Relaxed surfaces of Ba6MgNi2W3O18 (I4/mmm)

Miller indices refer to the conventional cell with roughly a = 5.7 Å, c = 24.2 Å. A slab's termination, or an adsorbate's site, needn't be the most stable one. Unless it was free, the lattice is the bulk crystal's, which may come from another functional.

A (103) slab with OH added as an adsorbate (Ba24HMg4Ni8O73W12, net moment 1 μB), relaxed in r2SCAN with the first 33 atoms held:
122
Lattice="5.7167 0 0 0 29.6998 0 0 0 25.1385" pbc="T T F"
Mg 5.705 6.634 7.115
Ni 0.004 26.381 7.248
Ni 5.706 16.521 7.312
O 1.496 5.729 7.667
O 4.18 5.747 7.654
O 1.516 25.514 7.718
O 4.208 25.515 7.725
Ba 5.713 3.137 7.77
O 2.856 3.388 7.816
O 5.711 8.336 7.826
Ba 5.709 13.089 7.828
O 1.501 15.644 7.78
O 4.191 15.648 7.76
O 0.001 18.24 7.843
Ba 0.004 22.939 7.807
O 0.002 28.105 7.771
O 1.346 0.734 7.93
O 4.369 0.733 7.931
O 2.855 13.314 7.901
Ba 2.856 18.305 7.932
O 2.86 23.188 7.871
Ba 2.859 28.164 7.88
Ba 2.852 8.421 7.959
O 1.342 10.676 7.964
O 4.361 10.674 7.964
O 1.353 20.559 8.017
O 4.368 20.56 8.012
W 2.851 4.909 8.799
W 0 0.021 8.95
W 2.851 14.816 8.923
W 2.862 24.692 8.881
W 5.711 9.958 8.969
W 5.716 19.845 9.037
O 1.463 4.194 9.949
O 4.249 4.201 9.941
O 2.851 6.542 9.979
O 4.248 14.11 10.047
O 1.471 23.992 10.01
O 4.249 23.988 10.009
O 2.86 26.344 10.016
Ba 2.857 1.631 10.076
O 5.715 1.562 10.095
O 1.364 9.057 10.124
O 4.343 9.056 10.125
O 5.711 11.496 10.135
O 1.466 14.105 10.054
O 2.859 16.446 10.073
Ba 2.857 21.461 10.144
O 1.37 28.827 10.088
O 4.351 28.824 10.09
Ba 2.854 11.547 10.152
O 1.359 18.946 10.174
O 4.357 18.946 10.173
O 5.715 21.382 10.183
Ba 5.712 6.634 10.268
Ba 5.714 26.405 10.285
Ba 5.715 16.511 10.377
Mg 5.715 3.308 11.293
Ni 2.854 8.232 11.286
Mg 2.858 18.132 11.35
Ni 2.865 28.034 11.26
Ni 5.714 13.212 11.356
Ni 5.713 23.122 11.354
Ba 2.856 4.93 12.265
O 2.861 0.06 12.437
Ba 2.858 14.813 12.375
Ba 2.862 24.748 12.358
O 1.498 2.494 12.478
O 4.215 2.497 12.475
Ba 5.714 9.894 12.494
O 2.856 9.955 12.508
O 1.487 12.394 12.517
O 4.225 12.395 12.516
O 1.489 22.322 12.533
O 4.223 22.33 12.536
O 5.694 24.812 12.548
Ba 0 29.69 12.474
O 5.715 4.997 12.563
O 1.387 7.338 12.59
O 4.324 7.337 12.592
Ba 0.004 19.825 12.56
O 2.857 19.892 12.555
O 1.374 27.19 12.588
O 4.34 27.175 12.611
O 5.715 14.914 12.664
O 1.394 17.257 12.692
O 4.322 17.258 12.695
W 2.857 1.577 13.6
W 5.715 6.621 13.719
W 2.857 11.491 13.673
W 2.863 21.437 13.669
W 0.031 26.435 13.705
W 0.001 16.549 13.84
O 1.51 0.848 14.616
O 4.213 0.855 14.615
Ba 5.716 3.118 14.712
O 5.715 8.122 14.743
O 1.508 10.777 14.679
O 4.206 10.776 14.677
Ba 5.716 13.029 14.682
O 4.207 20.747 14.704
O 1.527 20.76 14.722
O 1.404 25.546 14.737
O 2.856 3.176 14.811
Ba 2.856 8.35 14.812
O 2.858 13.12 14.812
O 0.005 18.08 14.812
Ba 0.019 23.001 14.769
O 2.864 23.122 14.817
O 4.34 25.546 14.818
O 5.712 27.859 14.823
O 1.349 5.79 14.863
O 4.366 5.788 14.865
Ba 2.861 18.325 14.88
Ba 2.888 28.17 14.873
O 1.345 15.726 14.978
O 4.374 15.728 14.981
Ni 2.857 4.901 15.324
Mg 2.859 14.823 15.524
Ni 2.901 24.756 15.594
O 2.554 25.155 17.327
H 1.666 25.521 17.402

A (103) slab with OH added as an adsorbate (Ba24HMg4Ni8O73W12, net moment 1 μB), relaxed in r2SCAN with the first 33 atoms held:
122
Lattice="5.7167 0 0 0 29.6998 0 0 0 25.1385" pbc="T T F"
Mg 5.705 6.634 7.115
Ni 0.004 26.381 7.248
Ni 5.706 16.521 7.312
O 1.496 5.729 7.667
O 4.18 5.747 7.654
O 1.516 25.514 7.718
O 4.208 25.515 7.725
Ba 5.713 3.137 7.77
O 2.856 3.388 7.816
O 5.711 8.336 7.826
Ba 5.709 13.089 7.828
O 1.501 15.644 7.78
O 4.191 15.648 7.76
O 0.001 18.24 7.843
Ba 0.004 22.939 7.807
O 0.002 28.105 7.771
O 1.346 0.734 7.93
O 4.369 0.733 7.931
O 2.855 13.314 7.901
Ba 2.856 18.305 7.932
O 2.86 23.188 7.871
Ba 2.859 28.164 7.88
Ba 2.852 8.421 7.959
O 1.342 10.676 7.964
O 4.361 10.674 7.964
O 1.353 20.559 8.017
O 4.368 20.56 8.012
W 2.851 4.909 8.799
W 0 0.021 8.95
W 2.851 14.816 8.923
W 2.862 24.692 8.881
W 5.711 9.958 8.969
W 5.716 19.845 9.037
O 1.463 4.194 9.948
O 4.251 4.201 9.939
O 2.852 6.541 9.979
O 4.247 14.11 10.046
O 1.471 23.992 10.003
O 4.247 23.986 10.003
O 2.862 26.346 10.022
O 0.002 1.558 10.096
Ba 2.86 1.634 10.076
O 1.364 9.057 10.125
O 4.343 9.056 10.125
O 5.711 11.496 10.135
O 1.466 14.106 10.054
O 2.858 16.447 10.073
Ba 2.857 21.458 10.144
O 1.367 28.821 10.097
O 4.352 28.822 10.095
Ba 2.853 11.549 10.152
O 1.355 18.946 10.176
O 4.352 18.951 10.174
O 0.001 21.383 10.18
Ba 5.713 6.636 10.268
Ba 0.003 26.4 10.285
Ba 5.712 16.516 10.378
Mg 0.003 3.31 11.291
Ni 2.854 8.236 11.286
Ni 5.71 23.128 11.346
Ni 2.861 28.035 11.263
Ni 5.712 13.217 11.355
Mg 2.853 18.141 11.353
Ba 2.86 4.935 12.265
O 2.862 0.069 12.425
Ba 2.854 14.822 12.374
Ba 2.852 24.732 12.352
O 1.504 2.499 12.472
O 4.223 2.501 12.467
Ba 5.713 9.901 12.495
O 2.854 9.96 12.509
O 1.484 12.4 12.518
O 4.222 12.4 12.515
O 1.481 22.34 12.532
O 4.221 22.318 12.523
O 5.687 24.823 12.478
Ba 0.016 29.678 12.486
O 0.001 5.001 12.562
O 1.39 7.343 12.589
O 4.327 7.342 12.593
Ba 5.706 19.84 12.563
O 2.839 19.913 12.563
O 5.708 14.922 12.663
O 1.391 17.261 12.693
O 4.319 17.271 12.692
O 1.401 27.124 12.654
O 4.341 27.184 12.655
W 2.867 1.581 13.589
W 0.002 6.626 13.719
W 2.855 11.499 13.674
W 2.845 21.474 13.671
W 5.704 26.397 13.715
W 5.711 16.559 13.84
O 1.519 0.863 14.613
O 4.227 0.86 14.603
Ba 0.008 3.125 14.707
O 0.004 8.128 14.743
O 1.507 10.784 14.68
O 4.204 10.783 14.678
Ba 5.712 13.041 14.68
O 1.512 20.783 14.725
O 4.171 20.758 14.721
O 2.87 3.183 14.802
Ba 2.859 8.357 14.81
O 2.857 13.128 14.811
O 0.002 18.091 14.812
Ba 5.685 22.968 14.789
O 2.89 23.173 14.82
O 1.258 25.293 14.768
O 4.36 25.455 14.786
O 1.355 5.793 14.862
O 4.372 5.795 14.867
Ba 2.851 18.352 14.87
O 0.077 27.789 14.862
Ba 2.906 28.202 14.937
O 1.328 15.726 14.98
O 4.362 15.743 14.976
Ni 2.863 4.905 15.322
Mg 2.851 14.834 15.52
Ni 2.812 24.861 15.524
O 2.689 26.195 16.769
H 1.741 26.257 16.948

A (103) slab with O added as an adsorbate (Ba24Mg4Ni8O73W12, net moment 2 μB), relaxed in r2SCAN with the first 33 atoms held:
121
Lattice="5.7167 0 0 0 29.6998 0 0 0 25.1385" pbc="T T F"
Mg 5.705 6.634 7.115
Ni 0.004 26.381 7.248
Ni 5.706 16.521 7.312
O 1.496 5.729 7.667
O 4.18 5.747 7.654
O 1.516 25.514 7.718
O 4.208 25.515 7.725
Ba 5.713 3.137 7.77
O 2.856 3.388 7.816
O 5.711 8.336 7.826
Ba 5.709 13.089 7.828
O 1.501 15.644 7.78
O 4.191 15.648 7.76
O 0.001 18.24 7.843
Ba 0.004 22.939 7.807
O 0.002 28.105 7.771
O 1.346 0.734 7.93
O 4.369 0.733 7.931
O 2.855 13.314 7.901
Ba 2.856 18.305 7.932
O 2.86 23.188 7.871
Ba 2.859 28.164 7.88
Ba 2.852 8.421 7.959
O 1.342 10.676 7.964
O 4.361 10.674 7.964
O 1.353 20.559 8.017
O 4.368 20.56 8.012
W 2.851 4.909 8.799
W 0 0.021 8.95
W 2.851 14.816 8.923
W 2.862 24.692 8.881
W 5.711 9.958 8.969
W 5.716 19.845 9.037
O 1.463 4.194 9.949
O 4.25 4.203 9.941
O 2.851 6.544 9.978
O 4.248 14.114 10.046
O 1.47 23.983 10.005
O 4.251 23.982 10.004
O 2.86 26.339 10.013
Ba 2.857 1.628 10.078
O 5.716 1.56 10.096
O 1.364 9.061 10.125
O 4.343 9.057 10.124
O 5.709 11.499 10.133
O 1.468 14.106 10.054
O 2.858 16.448 10.071
Ba 2.858 21.472 10.135
O 1.371 28.826 10.083
O 4.35 28.824 10.086
Ba 2.854 11.544 10.151
O 1.361 18.947 10.171
O 4.359 18.942 10.175
O 5.715 21.379 10.187
Ba 5.712 6.631 10.268
Ba 0 26.41 10.284
Ba 5.715 16.51 10.372
Mg 5.716 3.308 11.297
Ni 2.852 8.232 11.288
Mg 2.851 18.124 11.346
Ni 2.859 28.033 11.26
Ni 0 13.208 11.357
Ni 5.715 23.13 11.354
Ba 2.853 4.925 12.263
O 2.858 0.057 12.431
Ba 2.856 14.806 12.377
Ba 2.862 24.763 12.359
O 1.5 2.493 12.485
O 4.213 2.494 12.48
Ba 5.714 9.887 12.495
O 2.863 9.957 12.504
O 1.483 12.384 12.514
O 4.222 12.401 12.516
O 2.866 19.885 12.55
O 1.491 22.327 12.547
O 4.22 22.331 12.543
O 5.713 24.813 12.518
Ba 0 29.68 12.478
O 5.715 4.994 12.562
O 1.383 7.342 12.584
O 4.323 7.332 12.594
Ba 5.715 19.82 12.559
O 1.367 27.191 12.582
O 4.341 27.182 12.594
O 0.025 14.915 12.663
O 4.306 17.223 12.708
O 1.371 17.282 12.675
W 2.858 1.563 13.602
W 5.714 6.614 13.719
W 2.855 11.489 13.674
W 2.861 21.422 13.656
W 0.008 26.433 13.701
W 0.01 16.544 13.844
O 1.508 0.838 14.618
O 4.213 0.839 14.613
Ba 0 3.1 14.72
O 5.716 8.118 14.741
O 1.511 10.764 14.678
O 4.21 10.788 14.678
Ba 5.716 13.022 14.68
O 1.524 20.748 14.713
O 4.201 20.77 14.717
O 1.413 25.531 14.714
O 4.326 25.516 14.738
O 2.859 3.161 14.824
Ba 2.849 8.343 14.809
O 2.835 13.119 14.815
O 5.675 18.074 14.819
Ba 0.004 23.023 14.778
O 5.715 27.849 14.822
O 1.365 5.793 14.85
O 4.376 5.779 14.87
Ba 2.859 18.321 14.883
O 2.851 23.123 14.85
Ba 2.864 28.146 14.905
O 4.461 15.651 15.01
O 1.43 15.801 14.956
Ni 2.862 4.887 15.322
Mg 2.887 14.822 15.528
Ni 2.868 24.744 15.625
O 2.809 25.219 17.228

A (103) slab with O added as an adsorbate (Ba24Mg4Ni8O73W12, net moment 2 μB), relaxed in r2SCAN with the first 33 atoms held:
121
Lattice="5.7167 0 0 0 29.6998 0 0 0 25.1385" pbc="T T F"
Mg 5.705 6.634 7.115
Ni 0.004 26.381 7.248
Ni 5.706 16.521 7.312
O 1.496 5.729 7.667
O 4.18 5.747 7.654
O 1.516 25.514 7.718
O 4.208 25.515 7.725
Ba 5.713 3.137 7.77
O 2.856 3.388 7.816
O 5.711 8.336 7.826
Ba 5.709 13.089 7.828
O 1.501 15.644 7.78
O 4.191 15.648 7.76
O 0.001 18.24 7.843
Ba 0.004 22.939 7.807
O 0.002 28.105 7.771
O 1.346 0.734 7.93
O 4.369 0.733 7.931
O 2.855 13.314 7.901
Ba 2.856 18.305 7.932
O 2.86 23.188 7.871
Ba 2.859 28.164 7.88
Ba 2.852 8.421 7.959
O 1.342 10.676 7.964
O 4.361 10.674 7.964
O 1.353 20.559 8.017
O 4.368 20.56 8.012
W 2.851 4.909 8.799
W 0 0.021 8.95
W 2.851 14.816 8.923
W 2.862 24.692 8.881
W 5.711 9.958 8.969
W 5.716 19.845 9.037
O 1.464 4.195 9.949
O 4.248 4.201 9.942
O 2.851 6.543 9.978
O 4.247 14.111 10.047
O 1.471 23.983 10.005
O 4.248 23.982 10.007
O 2.858 26.34 10.015
Ba 2.857 1.63 10.077
O 5.716 1.561 10.096
O 1.364 9.059 10.125
O 4.343 9.058 10.125
O 5.711 11.498 10.134
O 1.466 14.107 10.055
O 2.858 16.447 10.073
Ba 2.858 21.468 10.135
O 1.369 28.826 10.085
O 4.348 28.825 10.085
Ba 2.853 11.544 10.151
O 1.358 18.945 10.176
O 4.356 18.946 10.173
O 5.716 21.379 10.19
Ba 5.712 6.631 10.269
Ba 0.001 26.409 10.281
Ba 5.714 16.509 10.377
Mg 5.715 3.303 11.298
Ni 2.853 8.228 11.286
Mg 2.857 18.124 11.346
Ni 2.859 28.035 11.263
Ni 5.713 13.209 11.356
Ni 0 23.132 11.357
Ba 2.856 4.925 12.267
O 2.858 0.061 12.428
Ba 2.856 14.809 12.376
Ba 2.859 24.765 12.358
O 1.497 2.494 12.485
O 4.215 2.495 12.483
Ba 5.713 9.886 12.495
O 2.854 9.954 12.507
O 1.485 12.395 12.518
O 4.223 12.395 12.517
O 5.715 24.818 12.512
Ba 5.716 29.682 12.474
O 5.714 4.996 12.561
O 1.385 7.337 12.589
O 4.324 7.336 12.59
Ba 5.716 19.82 12.559
O 2.857 19.89 12.552
O 1.494 22.337 12.551
O 4.221 22.336 12.551
O 1.37 27.195 12.589
O 4.345 27.194 12.591
O 5.713 14.917 12.668
O 1.393 17.258 12.694
O 4.32 17.261 12.693
W 2.857 1.562 13.601
W 5.714 6.614 13.719
W 2.855 11.487 13.673
W 2.857 21.423 13.659
W 0.002 26.432 13.697
W 5.714 16.548 13.841
O 1.507 0.836 14.616
O 4.209 0.838 14.615
Ba 5.715 3.103 14.718
O 5.714 8.117 14.742
O 1.506 10.777 14.679
O 4.204 10.776 14.678
Ba 5.713 13.023 14.684
O 1.518 20.762 14.717
O 4.195 20.761 14.718
O 1.404 25.521 14.712
O 4.314 25.519 14.717
O 2.857 3.16 14.825
Ba 2.855 8.339 14.81
O 2.856 13.121 14.811
O 0 18.085 14.808
Ba 0 23.02 14.778
O 5.715 27.84 14.829
O 1.352 5.785 14.859
O 4.361 5.785 14.86
Ba 2.856 18.314 14.888
O 2.858 23.123 14.862
Ba 2.86 28.143 14.911
O 1.339 15.731 14.984
O 4.365 15.736 14.981
Ni 2.856 4.886 15.322
Mg 2.854 14.822 15.525
Ni 2.86 24.746 15.623
O 2.843 25.256 17.216

A (103) slab with O added as an adsorbate (Ba24Mg4Ni8O73W12), relaxed in r2SCAN with the first 33 atoms held:
121
Lattice="5.7167 0 0 0 29.6998 0 0 0 25.1385" pbc="T T F"
Mg 5.705 6.634 7.115
Ni 0.004 26.381 7.248
Ni 5.706 16.521 7.312
O 1.496 5.729 7.667
O 4.18 5.747 7.654
O 1.516 25.514 7.718
O 4.208 25.515 7.725
Ba 5.713 3.137 7.77
O 2.856 3.388 7.816
O 5.711 8.336 7.826
Ba 5.709 13.089 7.828
O 1.501 15.644 7.78
O 4.191 15.648 7.76
O 0.001 18.24 7.843
Ba 0.004 22.939 7.807
O 0.002 28.105 7.771
O 1.346 0.734 7.93
O 4.369 0.733 7.931
O 2.855 13.314 7.901
Ba 2.856 18.305 7.932
O 2.86 23.188 7.871
Ba 2.859 28.164 7.88
Ba 2.852 8.421 7.959
O 1.342 10.676 7.964
O 4.361 10.674 7.964
O 1.353 20.559 8.017
O 4.368 20.56 8.012
W 2.851 4.909 8.799
W 0 0.021 8.95
W 2.851 14.816 8.923
W 2.862 24.692 8.881
W 5.711 9.958 8.969
W 5.716 19.845 9.037
O 1.464 4.19 9.949
O 4.248 4.197 9.942
O 2.851 6.538 9.98
O 4.247 14.109 10.046
O 1.471 23.986 9.999
O 4.248 23.985 10.001
O 2.858 26.346 10.02
Ba 2.857 1.635 10.077
O 5.716 1.557 10.1
O 1.364 9.055 10.124
O 4.343 9.054 10.125
O 5.711 11.494 10.136
O 1.466 14.105 10.054
O 2.858 16.447 10.074
O 1.368 28.824 10.09
O 4.35 28.822 10.09
Ba 2.853 11.548 10.154
O 1.359 18.949 10.178
O 4.355 18.95 10.175
O 5.716 21.383 10.188
Ba 2.858 21.457 10.156
Ba 5.712 6.633 10.269
Ba 0.001 26.408 10.26
Ba 5.714 16.516 10.379
Mg 5.715 3.304 11.299
Ni 2.853 8.231 11.287
Ni 2.858 28.04 11.263
Ni 5.713 13.214 11.356
Mg 2.857 18.142 11.357
Ni 0 23.13 11.362
Ba 2.856 4.924 12.268
Ba 2.858 24.736 12.333
O 2.858 0.065 12.415
Ba 2.856 14.818 12.375
O 5.716 24.842 12.435
O 1.496 2.486 12.493
O 4.216 2.487 12.491
Ba 5.713 9.891 12.496
O 2.855 9.953 12.508
O 1.485 12.393 12.518
O 4.223 12.395 12.516
Ba 5.716 29.686 12.472
O 5.715 4.99 12.558
O 1.385 7.334 12.592
O 4.324 7.33 12.594
Ba 5.716 19.845 12.573
O 2.858 19.925 12.573
O 1.488 22.347 12.558
O 4.227 22.347 12.558
O 1.379 27.198 12.629
O 4.336 27.197 12.629
O 5.714 14.92 12.66
O 1.392 17.266 12.694
O 4.32 17.266 12.694
W 2.857 1.549 13.602
W 5.715 6.609 13.72
W 2.855 11.49 13.675
W 2.857 21.476 13.701
W 5.716 26.413 13.669
W 5.715 16.555 13.84
O 1.507 0.812 14.615
O 4.209 0.814 14.614
O 1.347 25.346 14.644
O 4.368 25.347 14.646
Ba 5.715 3.102 14.717
O 1.507 10.773 14.678
O 4.205 10.774 14.676
Ba 5.714 13.034 14.679
O 1.523 20.759 14.734
O 4.191 20.759 14.735
O 2.856 3.141 14.833
O 5.713 8.105 14.751
Ba 2.856 8.344 14.81
O 2.855 13.119 14.813
O 5.714 18.083 14.816
Ba 5.716 22.982 14.845
O 1.355 5.773 14.855
O 4.365 5.767 14.857
Ba 2.857 18.343 14.876
O 2.857 23.151 14.877
O 5.716 27.721 14.906
O 1.341 15.728 14.974
O 4.372 15.727 14.975
Ba 2.857 28.156 15.016
Ni 2.857 4.873 15.32
Mg 2.856 14.826 15.521
Ni 2.857 24.88 15.529
O 2.856 25.896 16.815

A (103) slab with O2H added as an adsorbate (Ba24HMg4Ni8O74W12, net moment 1 μB), relaxed in r2SCAN with the first 33 atoms held:
123
Lattice="5.7167 0 0 0 29.6998 0 0 0 25.1385" pbc="T T F"
Mg 5.705 6.634 7.115
Ni 0.004 26.381 7.248
Ni 5.706 16.521 7.312
O 1.496 5.729 7.667
O 4.18 5.747 7.654
O 1.516 25.514 7.718
O 4.208 25.515 7.725
Ba 5.713 3.137 7.77
O 2.856 3.388 7.816
O 5.711 8.336 7.826
Ba 5.709 13.089 7.828
O 1.501 15.644 7.78
O 4.191 15.648 7.76
O 0.001 18.24 7.843
Ba 0.004 22.939 7.807
O 0.002 28.105 7.771
O 1.346 0.734 7.93
O 4.369 0.733 7.931
O 2.855 13.314 7.901
Ba 2.856 18.305 7.932
O 2.86 23.188 7.871
Ba 2.859 28.164 7.88
Ba 2.852 8.421 7.959
O 1.342 10.676 7.964
O 4.361 10.674 7.964
O 1.353 20.559 8.017
O 4.368 20.56 8.012
W 2.851 4.909 8.799
W 0 0.021 8.95
W 2.851 14.816 8.923
W 2.862 24.692 8.881
W 5.711 9.958 8.969
W 5.716 19.845 9.037
O 1.463 4.194 9.947
O 4.251 4.201 9.939
O 2.852 6.54 9.979
O 4.247 14.108 10.046
O 1.471 24.008 10.02
O 4.248 23.999 10.02
O 2.868 26.352 10.013
O 0.002 1.56 10.093
Ba 2.861 1.636 10.076
O 1.364 9.055 10.124
O 4.343 9.054 10.125
O 5.71 11.494 10.135
O 1.466 14.103 10.053
O 2.855 16.445 10.073
Ba 2.854 21.449 10.144
O 1.37 28.824 10.09
O 4.355 28.824 10.094
Ba 2.853 11.55 10.152
O 1.354 18.946 10.173
O 4.354 18.944 10.168
O 5.706 21.389 10.172
Ba 5.714 6.638 10.267
Ba 0.001 26.399 10.289
Ba 5.712 16.51 10.377
Ni 2.866 28.041 11.247
Mg 0.005 3.315 11.287
Ni 2.854 8.237 11.287
Ni 5.712 13.215 11.356
Mg 2.852 18.131 11.351
Ni 5.706 23.097 11.375
Ba 2.862 4.937 12.264
O 2.866 0.057 12.447
Ba 2.854 14.817 12.377
Ba 2.861 24.716 12.363
Ba 0.017 0.007 12.477
O 1.511 2.498 12.462
O 4.228 2.497 12.461
Ba 5.713 9.904 12.494
O 2.855 9.954 12.508
O 1.484 12.391 12.516
O 4.222 12.394 12.516
O 2.853 19.88 12.542
O 1.475 22.277 12.473
O 4.211 22.315 12.526
O 0.003 5 12.565
O 1.392 7.34 12.59
O 4.328 7.339 12.594
Ba 5.7 19.823 12.558
O 1.413 27.143 12.568
O 4.403 27.173 12.634
O 5.712 14.907 12.658
O 4.315 17.249 12.691
O 1.386 17.253 12.691
O 5.697 24.785 12.678
W 2.87 1.596 13.597
W 0.004 6.631 13.717
W 2.854 11.495 13.674
W 2.831 21.439 13.651
W 0.074 26.451 13.717
W 5.71 16.546 13.838
O 1.52 0.888 14.619
O 4.227 0.869 14.609
Ba 0.011 3.14 14.707
O 0.008 8.129 14.743
O 1.506 10.774 14.678
O 4.204 10.776 14.677
Ba 5.712 13.037 14.682
O 1.493 20.723 14.687
O 4.163 20.741 14.704
O 2.728 23.123 14.727
O 2.878 3.199 14.787
Ba 2.86 8.364 14.816
O 2.852 13.117 14.814
O 5.704 18.07 14.816
O 1.528 25.592 14.821
O 0.146 27.901 14.807
O 1.352 5.792 14.866
O 4.378 5.797 14.873
Ba 2.85 18.336 14.88
Ba 5.698 22.918 14.885
Ba 2.912 28.197 14.858
O 1.339 15.719 14.973
O 4.372 15.711 14.974
O 4.37 25.783 14.994
Ni 2.866 4.92 15.326
Mg 2.853 14.822 15.526
Ni 2.969 24.719 15.543
H 5.199 25.418 16.496
O 3.976 24.043 16.913
O 5.276 24.623 17.083

A (103) slab with O2H added as an adsorbate (Ba24HMg4Ni8O74W12, net moment 1 μB), relaxed in r2SCAN with the first 33 atoms held:
123
Lattice="5.7167 0 0 0 29.6998 0 0 0 25.1385" pbc="T T F"
Mg 5.705 6.634 7.115
Ni 0.004 26.381 7.248
Ni 5.706 16.521 7.312
O 1.496 5.729 7.667
O 4.18 5.747 7.654
O 1.516 25.514 7.718
O 4.208 25.515 7.725
Ba 5.713 3.137 7.77
O 2.856 3.388 7.816
O 5.711 8.336 7.826
Ba 5.709 13.089 7.828
O 1.501 15.644 7.78
O 4.191 15.648 7.76
O 0.001 18.24 7.843
Ba 0.004 22.939 7.807
O 0.002 28.105 7.771
O 1.346 0.734 7.93
O 4.369 0.733 7.931
O 2.855 13.314 7.901
Ba 2.856 18.305 7.932
O 2.86 23.188 7.871
Ba 2.859 28.164 7.88
Ba 2.852 8.421 7.959
O 1.342 10.676 7.964
O 4.361 10.674 7.964
O 1.353 20.559 8.017
O 4.368 20.56 8.012
W 2.851 4.909 8.799
W 0 0.021 8.95
W 2.851 14.816 8.923
W 2.862 24.692 8.881
W 5.711 9.958 8.969
W 5.716 19.845 9.037
O 1.464 4.195 9.949
O 4.25 4.202 9.941
O 2.852 6.542 9.979
O 4.247 14.109 10.047
O 1.47 23.996 10.009
O 4.248 23.996 10.018
O 2.862 26.349 10.013
O 0.002 1.562 10.094
Ba 2.86 1.631 10.076
O 1.364 9.057 10.125
O 4.343 9.055 10.125
O 5.71 11.495 10.135
O 1.466 14.104 10.053
O 2.854 16.445 10.074
Ba 2.856 21.458 10.142
O 1.368 28.826 10.092
O 4.35 28.827 10.089
Ba 2.853 11.549 10.151
O 1.354 18.947 10.176
O 4.353 18.943 10.17
O 5.703 21.385 10.174
Ba 5.713 6.635 10.267
Ba 0.01 26.401 10.292
Ba 5.711 16.513 10.377
Mg 0.003 3.308 11.29
Ni 2.854 8.234 11.285
Mg 2.851 18.132 11.348
Ni 2.863 28.035 11.252
Ni 5.711 13.214 11.355
Ni 0 23.11 11.362
Ba 2.86 4.931 12.263
O 2.865 0.057 12.441
Ba 2.852 14.816 12.374
Ba 2.859 24.739 12.366
O 1.506 2.496 12.472
O 4.223 2.497 12.47
Ba 5.712 9.899 12.494
O 2.854 9.954 12.509
O 1.483 12.392 12.517
O 4.22 12.396 12.517
O 1.475 22.276 12.472
O 4.214 22.329 12.539
Ba 0.013 29.689 12.475
O 0.001 4.998 12.565
O 1.39 7.338 12.59
O 4.327 7.338 12.593
Ba 5.696 19.834 12.561
O 2.859 19.886 12.554
O 0.047 24.792 12.603
O 1.415 27.152 12.607
O 4.403 27.189 12.592
O 5.714 14.912 12.663
O 4.31 17.249 12.694
O 1.382 17.262 12.692
W 2.867 1.583 13.6
W 0.001 6.625 13.718
W 2.852 11.493 13.674
W 2.824 21.443 13.657
W 0.016 26.432 13.722
W 5.709 16.551 13.839
O 1.516 0.866 14.618
O 4.221 0.857 14.612
Ba 0.007 3.125 14.705
O 0.004 8.124 14.743
O 1.505 10.774 14.679
O 4.202 10.779 14.679
Ba 5.71 13.036 14.68
O 1.484 20.736 14.691
O 4.159 20.774 14.721
O 2.698 23.138 14.733
O 2.87 3.183 14.804
Ba 2.858 8.355 14.81
O 2.848 13.119 14.814
O 5.694 18.078 14.815
Ba 5.676 23.001 14.817
O 4.327 25.622 14.779
O 0.079 27.869 14.821
Ba 2.867 28.167 14.834
O 1.351 5.789 14.865
O 4.371 5.794 14.869
Ba 2.848 18.336 14.873
O 1.476 25.588 14.875
O 1.347 15.737 14.975
O 4.38 15.711 14.983
Ni 2.862 4.908 15.323
Mg 2.854 14.825 15.52
Ni 2.902 24.713 15.58
O 3.924 23.997 16.905
O 3.955 25.188 17.705
H 3.262 24.996 18.355
